Relaxed surfaces of YCuTe2 (P3m1)

Miller indices refer to the conventional cell with roughly a = 4.3 Å, c = 6.9 Å. A slab's termination, or an adsorbate's site, needn't be the most stable one. Unless it was free, the lattice is the bulk crystal's, which may come from another functional.

A (0001) slab (2 Cu, 4 Te and 2 Y atoms), relaxed in r2SCAN+rVV10 with the first 3 atoms held:
8
Lattice="4.3231 0 0 -2.1616 3.7439 0 0 0 26.4135" pbc="T T F"
Te 0 2.496 11.908
Cu 0 2.496 14.506
Te 2.162 1.248 15.166
Te 2.162 1.248 8.101
Cu 0 2.496 8.675
Y 0 0 10.278
Y 0 0 17.204
Te 0 2.496 18.814

A (11-20) slab (7 Cu, 14 Te and 7 Y atoms), relaxed in r2SCAN+rVV10:
28
Lattice="6.8557 0 0 0 7.4878 0 0 0 28.2693" pbc="T T F"
Te 1.607 5.132 7.374
Te 5.129 2.432 7.521
Y 0.046 0.062 7.987
Cu 3.894 4.517 8.266
Y 0.055 3.81 9.637
Cu 4.434 1.315 9.716
Te 4.96 6.246 9.837
Te 1.817 1.334 9.886
Te 5.061 2.519 11.948
Te 1.733 5 11.936
Y 0.069 0.022 12.03
Cu 4.322 4.985 12.017
Te 1.796 1.288 14.135
Cu 4.406 1.306 14.135
Y 0.058 3.769 14.135
Te 5.005 6.272 14.135
Y 0.069 0.022 16.239
Te 5.061 2.519 16.321
Te 1.733 5 16.333
Cu 4.322 4.985 16.252
Te 1.817 1.334 18.384
Te 4.96 6.246 18.433
Cu 4.434 1.315 18.554
Y 0.055 3.81 18.632
Cu 3.894 4.517 20.003
Y 0.046 0.062 20.282
Te 5.129 2.432 20.749
Te 1.607 5.132 20.896

A (0001) slab (4 Cu, 8 Te and 4 Y atoms), relaxed in r2SCAN+rVV10 with the first 8 atoms held:
16
Lattice="4.3231 0 0 0 7.4878 0 0 0 29.0115" pbc="T T F"
Te 0 2.496 11.908
Te 2.162 6.24 11.908
Cu 0 2.496 14.506
Cu 2.162 6.24 14.506
Te 2.162 1.248 15.166
Te 0 4.992 15.166
Y 0 0 17.065
Y 2.162 3.744 17.065
Te 0 4.923 8.243
Te 2.162 1.285 8.323
Cu 2.162 6.253 8.351
Y 0 0.04 10.148
Y 2.162 3.72 10.187
Te 0 2.515 18.877
Te 2.162 6.237 19.052
Cu 0 0.06 19.707

A (01-13) slab (7 Cu, 14 Te and 7 Y atoms), relaxed in r2SCAN+rVV10 with the first 9 atoms held:
28
Lattice="4.3231 0 0 -2.1616 13.1588 0 0 0 28.7742" pbc="T T F"
Y 0 6.407 12.351
Cu 0 2.943 13.235
Te 2.162 4.352 13.322
Te 0 11.553 13.502
Y 2.162 9.603 14.301
Cu 2.162 6.139 15.185
Te 0 7.548 15.272
Te 0 1.59 15.452
Y 0 12.798 16.252
Te 2.162 1.963 7.598
Y 0 0.175 8.644
Te 0 11.151 9.123
Te 0 5.237 9.615
Cu 2.162 10.51 10.225
Y 2.162 3.297 10.292
Cu 0 12.761 11.165
Te 0 1.147 11.435
Te 2.162 8.377 11.572
Cu 0 9.238 17.265
Te 2.162 10.733 17.273
Te 2.162 4.781 17.376
Y 0 2.87 18.178
Cu 2.162 12.971 18.458
Te 2.162 0.731 19.409
Te 0 8.2 19.644
Y 2.162 6.23 19.955
Cu 2.162 3.105 20.322
Te 0 4.148 21.174
